Relaxed point defects in GeSe2 (P21/c)

Each is one defect in a periodic cell, named by the atoms that it adds and removes. Nearby atoms may have rearranged, and its site needn't be the most stable one. Unless it was free, the lattice is the bulk crystal's, which may come from another functional.

One Se vacancy (Ge32Se63), relaxed in r2SCAN+D4:
95
Lattice="6.8605 0 11.9788 0.4018 0 -23.9256 13.7209 16.9777 23.9576" pbc="T T T"
Se 1.557 0.546 -21.6
Se 2.177 0.625 -16.525
Se 4.967 2.995 -15.422
Ge 2.623 2.625 -15.324
Ge 4.971 5.225 -14.638
Ge 1.346 -0.001 -14.385
Se 4.874 1.852 -10.564
Se 1.203 0.283 -9.622
Ge 6.088 0.081 -9.53
Se 4.812 5.478 -9.409
Ge 4.823 3.238 -8.662
Ge 8.758 8.949 -8.707
Ge 8.357 2.695 -8.595
Se 3.045 2.804 -7.154
Se 9.362 7.157 -7.244
Se 6.533 2.795 -7.094
Se 2.01 0.602 -4.53
Se 8.271 4.393 -4.392
Se 8.336 8.122 -3.569
Se 4.78 3.014 -3.53
Ge 2.447 2.61 -3.342
Ge 4.781 5.24 -2.735
Ge 8.288 5.952 -2.631
Ge 11.735 11.081 -2.63
Se 13.016 12.799 -1.584
Se 12.163 9.084 -1.418
Se 8.649 1.99 -1.213
Se 10.052 5.566 -1.128
Se 6.464 5.707 -1.148
Se 11.129 11.303 1.134
Se 12.545 15.077 1.218
Se 4.572 1.723 1.465
Se 8.915 7.808 1.458
Se 8.109 4.062 1.628
Se 4.811 5.406 2.374
Ge 12.976 11.14 2.566
Ge 9.332 5.816 2.681
Ge 8.12 2.443 3.339
Ge 4.652 3.223 3.281
Ge 8.129 8.461 3.603
Se 13.278 9.064 3.651
Se 12.847 12.638 4.374
Se 9.355 10.256 4.581
Se 2.876 3.054 4.84
Se 8.535 6.477 4.819
Se 6.321 2.684 4.855
Se 12.396 10.454 7.219
Se 18.075 14.05 7.22
Se 14.58 14.223 7.193
Se 11.689 6.681 7.381
Se 8.012 4.31 7.591
Se 8.101 8.081 8.324
Ge 12.851 8.475 8.436
Ge 12.771 14.43 8.702
Ge 16.288 13.75 8.75
Ge 8.068 5.921 9.303
Ge 11.548 11.089 9.345
Se 16.265 11.515 9.523
Se 12.804 12.809 10.408
Se 11.956 9.087 10.551
Se 16.276 15.198 10.608
Se 8.503 1.985 10.784
Se 9.855 5.527 10.777
Se 6.277 5.711 10.836
Se 14.537 11.169 13.125
Se 9.006 7.929 13.154
Se 10.972 11.341 13.193
Se 7.886 4.45 13.749
Ge 9.409 6.09 14.602
Ge 12.765 10.993 14.676
Ge 16.248 11.682 14.672
Ge 18.53 14.41 15.303
Se 16.2 13.939 15.39
Se 12.651 8.85 15.669
Se 12.948 12.608 16.379
Se 18.925 16.397 16.536
Se 14.387 14.254 19.142
Se 12.129 10.421 19.156
Se 17.87 14.088 19.165
Se 11.46 6.629 19.376
Ge 12.616 8.453 20.382
Ge 16.09 13.749 20.693
Ge 12.581 14.441 20.66
Se 16.074 11.509 21.45
Ge 14.887 16.974 21.567
Se 19.593 16.57 21.691
Se 16.064 15.163 22.581
Se 14.344 11.542 24.985
Se 18.889 14.906 25.275
Ge 19.429 16.883 26.467
Ge 16.004 11.337 26.67
Ge 18.271 14.179 27.454
Se 16.044 13.415 27.867
Se 18.6 16.241 28.607
Se 19.406 16.587 33.641
